Relaxed structures: F-43m SiC(110) on P42/mnm MgF2(110)

3 cells of SiC(110) on 2 of MgF2(110), with [1-10] along [001]; the film is strained by −0.6% and −1.6% in the plane and +0.4% along its normal. The learned potential PET-MAD placed the film on the substrate, for up to three pairs of terminations. DFT then relaxed up to 6 Å on each side of the interface, with the rest of the substrate held and the rest of the film rigid, and the same atoms of each slab alone.

The strained slab of F-43m SiC(110) alone (36 C and 36 Si atoms), relaxed in r2SCAN+rVV10:
72
Lattice="3.0267 0 0 0 12.9721 0 0 0 30.24" pbc="T T F"
C 1.52 0.566 6.628
C 1.52 4.89 6.628
C 1.52 9.214 6.628
Si 0.007 4.022 6.869
Si 0.007 8.346 6.869
Si 0.007 12.67 6.869
Si 1.52 1.653 8.122
Si 1.521 5.977 8.122
Si 1.521 10.301 8.122
C 0.007 2.722 8.167
C 0.007 7.046 8.167
C 0.007 11.37 8.167
C 1.521 0.593 9.715
Si 0.008 3.825 9.733
C 1.521 4.916 9.715
Si 0.007 8.15 9.733
C 1.521 9.241 9.715
Si 0.008 12.474 9.733
Si 1.521 1.653 11.258
C 0.008 2.743 11.264
Si 1.522 5.977 11.258
C 0.008 7.067 11.264
Si 1.522 10.302 11.259
C 0.009 11.391 11.263
C 1.522 0.585 12.805
Si 0.008 3.819 12.805
C 1.522 4.909 12.805
Si 0.008 8.143 12.805
C 1.522 9.233 12.805
Si 0.008 12.467 12.805
Si 1.522 1.657 14.349
C 0.009 2.747 14.349
Si 1.522 5.981 14.349
C 0.009 7.071 14.349
Si 1.522 10.305 14.349
C 0.009 11.395 14.349
C 1.522 0.585 15.892
Si 0.008 3.819 15.892
C 1.522 4.909 15.892
Si 0.008 8.143 15.892
C 1.522 9.233 15.892
Si 0.008 12.467 15.892
Si 1.522 1.657 17.435
C 0.009 2.747 17.436
Si 1.522 5.981 17.435
C 0.009 7.071 17.436
Si 1.522 10.305 17.435
C 0.009 11.395 17.436
C 1.522 0.582 18.973
Si 0.009 3.817 18.978
C 1.522 4.906 18.973
Si 0.009 8.142 18.978
C 1.522 9.23 18.973
Si 0.009 12.466 18.978
Si 1.521 1.66 20.495
C 0.007 2.751 20.524
Si 1.521 5.984 20.495
C 0.007 7.075 20.524
Si 1.521 10.308 20.495
C 0.007 11.399 20.524
C 1.52 0.56 22.064
Si 0.007 3.818 22.107
C 1.52 4.885 22.064
Si 0.007 8.142 22.107
C 1.52 9.209 22.064
Si 0.007 12.466 22.107
Si 1.518 1.879 23.348
Si 1.518 6.204 23.348
Si 1.518 10.528 23.348
C 0.005 2.721 23.597
C 0.005 7.045 23.597
C 0.005 11.369 23.597
